Relaxed structures from a DFT study of a single Zn adatom on bare monoclinic ZrO2(-111)

They can include metastable forms and reference structures, such as a clean host or a free molecule. Learned potentials proposed many of the starting structures, and made any amorphous part.

A clean slab (72 O and 36 Zr atoms), relaxed in r2SCAN+rVV10 with the first 36 atoms held:
108
Lattice="11.9703 0 0 -4.9808 11.1149 0 0 0 24.3" pbc="T T F"
O 8.003 3.232 2
O 2.352 6.937 2
O -3.298 10.642 2
O 10.682 0.442 2.446
O 5.031 4.147 2.446
O -0.619 7.852 2.446
O 4.436 0.532 2.537
O -1.214 4.237 2.537
O 5.106 7.942 2.537
O 8.232 0.659 2.926
Zr 9.528 2.347 2.899
O 2.582 4.364 2.926
Zr 3.877 6.052 2.899
O -3.069 8.069 2.926
Zr -1.773 9.757 2.899
O 1.8 2.027 3.142
O 8.12 5.732 3.142
O 2.47 9.437 3.142
Zr 3.832 2.599 3.155
Zr -1.819 6.304 3.155
Zr 4.501 10.009 3.155
Zr 6.307 0.128 3.431
Zr 0.589 0.353 3.428
Zr 0.657 3.833 3.431
Zr 6.909 4.058 3.428
Zr 6.976 7.538 3.431
Zr 1.258 7.763 3.428
O 5.876 2.143 3.948
O 0.226 5.848 3.948
O 6.546 9.553 3.948
O -0.562 2.257 4.149
O 5.758 5.962 4.149
O 0.108 9.667 4.149
O 8.593 3.098 4.498
O 2.943 6.803 4.498
O -2.708 10.508 4.498
O 3.776 2.957 5.138
O -1.874 6.662 5.138
O 4.445 10.367 5.138
O 6.693 0.215 5.511
O 1.042 3.92 5.511
O 7.362 7.625 5.511
O 0.241 0.303 5.738
O 6.561 4.008 5.738
O 0.911 7.713 5.738
Zr 5.541 2.068 6.05
Zr -0.11 5.773 6.05
Zr 6.21 9.478 6.05
O 4.251 0.472 6.202
O -1.4 4.177 6.202
O 4.92 7.882 6.202
Zr -0.279 2.29 6.29
Zr 6.041 5.995 6.29
Zr 0.391 9.7 6.29
Zr 8.617 3.61 6.518
Zr 2.967 7.315 6.518
Zr -2.683 11.02 6.518
O 9.739 1.722 6.607
O 4.089 5.427 6.607
O -1.562 9.132 6.607
Zr 8.449 0.126 6.758
Zr 2.798 3.831 6.758
Zr -2.852 7.536 6.758
O 1.778 1.892 7.07
O 8.098 5.597 7.07
O 2.447 9.302 7.07
O 7.296 1.98 7.297
O 1.646 5.685 7.297
O -4.004 9.39 7.297
O 4.563 2.942 7.669
O -1.088 6.647 7.669
O 5.232 10.352 7.669
O -0.254 2.802 8.311
O 6.066 6.507 8.311
O 0.415 10.212 8.311
O 8.901 3.643 8.66
O 3.251 7.347 8.66
O -2.4 11.052 8.66
O 8.113 0.052 8.859
O 2.462 3.757 8.859
O -3.188 7.462 8.859
Zr 1.431 1.842 9.38
Zr 7.682 2.067 9.377
Zr 7.751 5.547 9.38
Zr 2.032 5.772 9.377
Zr 2.101 9.252 9.38
Zr -3.618 9.477 9.377
O 0.219 0.168 9.662
Zr 4.508 3.301 9.653
O 6.539 3.873 9.662
Zr -1.143 7.005 9.653
O 0.888 7.578 9.662
Zr 5.177 10.71 9.653
O 5.758 1.537 9.883
Zr -1.188 3.552 9.91
O 0.107 5.242 9.883
Zr 5.132 7.257 9.91
O 6.427 8.947 9.883
Zr -0.519 10.962 9.91
O 9.553 1.662 10.272
O 3.903 5.367 10.272
O -1.747 9.072 10.272
O 3.308 1.753 10.362
O -2.342 5.458 10.362
O 3.977 9.163 10.362
O 0.337 2.667 10.808
O 6.657 6.372 10.808
O 1.007 10.077 10.808

A clean slab (72 O and 36 Zr atoms), relaxed in rev-vdW-DF2 with the first 36 atoms held:
108
Lattice="11.9703 0 0 -4.9808 11.1149 0 0 0 24.3" pbc="T T F"
O 8.003 3.232 2
O 2.352 6.937 2
O -3.298 10.642 2
O 10.682 0.442 2.446
O 5.031 4.147 2.446
O -0.619 7.852 2.446
O 4.436 0.532 2.537
O -1.214 4.237 2.537
O 5.106 7.942 2.537
O 8.232 0.659 2.926
Zr 9.528 2.347 2.899
O 2.582 4.364 2.926
Zr 3.877 6.052 2.899
O -3.069 8.069 2.926
Zr -1.773 9.757 2.899
O 1.8 2.027 3.142
O 8.12 5.732 3.142
O 2.47 9.437 3.142
Zr 3.832 2.599 3.155
Zr -1.819 6.304 3.155
Zr 4.501 10.009 3.155
Zr 6.307 0.128 3.431
Zr 0.589 0.353 3.428
Zr 0.657 3.833 3.431
Zr 6.909 4.058 3.428
Zr 6.976 7.538 3.431
Zr 1.258 7.763 3.428
O 5.876 2.143 3.948
O 0.226 5.848 3.948
O 6.546 9.553 3.948
O -0.562 2.257 4.149
O 5.758 5.962 4.149
O 0.108 9.667 4.149
O 8.593 3.098 4.498
O 2.943 6.803 4.498
O -2.708 10.508 4.498
O 3.771 2.956 5.148
O -1.879 6.661 5.148
O 4.441 10.366 5.148
O 6.695 0.216 5.519
O 1.044 3.921 5.519
O 7.364 7.626 5.519
O 0.238 0.299 5.75
O 6.558 4.004 5.75
O 0.907 7.709 5.75
Zr 5.537 2.066 6.058
Zr -0.113 5.771 6.058
Zr 6.207 9.476 6.058
O 4.245 0.469 6.215
O -1.405 4.174 6.215
O 4.915 7.879 6.215
Zr -0.277 2.292 6.304
Zr 6.043 5.997 6.304
Zr 0.393 9.702 6.304
Zr 8.61 3.602 6.533
Zr 2.959 7.307 6.533
Zr -2.691 11.012 6.533
O 9.738 1.718 6.619
O 4.088 5.423 6.619
O -1.563 9.128 6.619
Zr 8.447 0.121 6.779
Zr 2.797 3.826 6.779
Zr -2.853 7.531 6.779
O 1.774 1.889 7.087
O 8.094 5.594 7.087
O 2.443 9.299 7.087
O 7.289 1.973 7.32
O 1.639 5.678 7.32
O -4.011 9.383 7.32
O 4.562 2.933 7.694
O -1.088 6.638 7.694
O 5.232 10.343 7.694
O -0.262 2.797 8.338
O 6.058 6.502 8.338
O 0.407 10.207 8.338
O 8.9 3.639 8.682
O 3.249 7.345 8.682
O -2.401 11.049 8.682
O 8.108 0.044 8.887
O 2.458 3.749 8.887
O -3.193 7.454 8.887
Zr 1.425 1.836 9.412
Zr 7.679 2.062 9.408
Zr 7.745 5.541 9.412
Zr 2.028 5.767 9.408
Zr 2.094 9.246 9.412
Zr -3.622 9.472 9.408
O 0.211 0.162 9.696
Zr 4.5 3.29 9.685
O 6.531 3.866 9.696
Zr -1.15 6.995 9.685
O 0.881 7.571 9.696
Zr 5.17 10.7 9.685
O 5.755 1.528 9.923
Zr -1.196 3.542 9.949
O 0.104 5.232 9.923
Zr 5.124 7.247 9.949
O 6.424 8.937 9.923
Zr -0.526 10.952 9.949
O 9.544 1.657 10.315
O 3.894 5.362 10.315
O -1.757 9.066 10.315
O 3.301 1.743 10.406
O -2.35 5.448 10.406
O 3.97 9.153 10.406
O 0.333 2.656 10.851
O 6.653 6.361 10.851
O 1.003 10.066 10.851

A clean slab (72 O and 36 Zr atoms), relaxed in PBEsol with the first 36 atoms held:
108
Lattice="11.9703 0 0 -4.9808 11.1149 0 0 0 24.3" pbc="T T F"
O 8.003 3.232 2
O 2.352 6.937 2
O -3.298 10.642 2
O 10.682 0.442 2.446
O 5.031 4.147 2.446
O -0.619 7.852 2.446
O 4.436 0.532 2.537
O -1.214 4.237 2.537
O 5.106 7.942 2.537
O 8.232 0.659 2.926
Zr 9.528 2.347 2.899
O 2.582 4.364 2.926
Zr 3.877 6.052 2.899
O -3.069 8.069 2.926
Zr -1.773 9.757 2.899
O 1.8 2.027 3.142
O 8.12 5.732 3.142
O 2.47 9.437 3.142
Zr 3.832 2.599 3.155
Zr -1.819 6.304 3.155
Zr 4.501 10.009 3.155
Zr 6.307 0.128 3.431
Zr 0.589 0.353 3.428
Zr 0.657 3.833 3.431
Zr 6.909 4.058 3.428
Zr 6.976 7.538 3.431
Zr 1.258 7.763 3.428
O 5.876 2.143 3.948
O 0.226 5.848 3.948
O 6.546 9.553 3.948
O -0.562 2.257 4.149
O 5.758 5.962 4.149
O 0.108 9.667 4.149
O 8.593 3.098 4.498
O 2.943 6.803 4.498
O -2.708 10.508 4.498
O 3.774 2.951 5.132
O -1.877 6.656 5.132
O 4.443 10.361 5.132
O 6.688 0.214 5.504
O 1.038 3.919 5.504
O 7.358 7.624 5.504
O 0.242 0.3 5.727
O 6.561 4.005 5.727
O 0.911 7.71 5.727
Zr 5.535 2.062 6.036
Zr -0.115 5.766 6.036
Zr 6.205 9.471 6.036
O 4.247 0.469 6.195
O -1.403 4.174 6.195
O 4.917 7.879 6.195
Zr -0.277 2.29 6.277
Zr 6.043 5.995 6.277
Zr 0.392 9.7 6.277
Zr 8.611 3.607 6.51
Zr 2.961 7.312 6.51
Zr -2.689 11.017 6.51
O 9.738 1.722 6.595
O 4.088 5.427 6.595
O -1.562 9.132 6.595
Zr 8.449 0.13 6.75
Zr 2.798 3.835 6.75
Zr -2.852 7.54 6.75
O 1.772 1.891 7.057
O 8.092 5.596 7.057
O 2.442 9.301 7.057
O 7.297 1.978 7.279
O 1.647 5.683 7.279
O -4.004 9.388 7.279
O 4.559 2.945 7.647
O -1.092 6.65 7.647
O 5.228 10.354 7.647
O -0.254 2.807 8.29
O 6.066 6.512 8.29
O 0.416 10.217 8.29
O 8.893 3.642 8.645
O 3.243 7.347 8.645
O -2.407 11.052 8.645
O 8.108 0.05 8.839
O 2.457 3.755 8.839
O -3.193 7.46 8.839
Zr 1.425 1.836 9.353
Zr 7.682 2.066 9.354
Zr 7.745 5.541 9.353
Zr 2.032 5.771 9.354
Zr 2.095 9.246 9.353
Zr -3.619 9.476 9.354
O 0.215 0.162 9.637
Zr 4.503 3.297 9.624
O 6.534 3.867 9.637
Zr -1.147 7.002 9.624
O 0.884 7.572 9.637
Zr 5.173 10.706 9.624
O 5.756 1.536 9.868
Zr -1.187 3.551 9.881
O 0.106 5.241 9.868
Zr 5.133 7.256 9.881
O 6.426 8.946 9.868
Zr -0.518 10.961 9.881
O 9.552 1.658 10.236
O 3.901 5.363 10.236
O -1.749 9.068 10.236
O 3.307 1.752 10.324
O -2.343 5.457 10.324
O 3.977 9.162 10.324
O 0.328 2.658 10.779
O 6.648 6.363 10.779
O 0.997 10.068 10.779
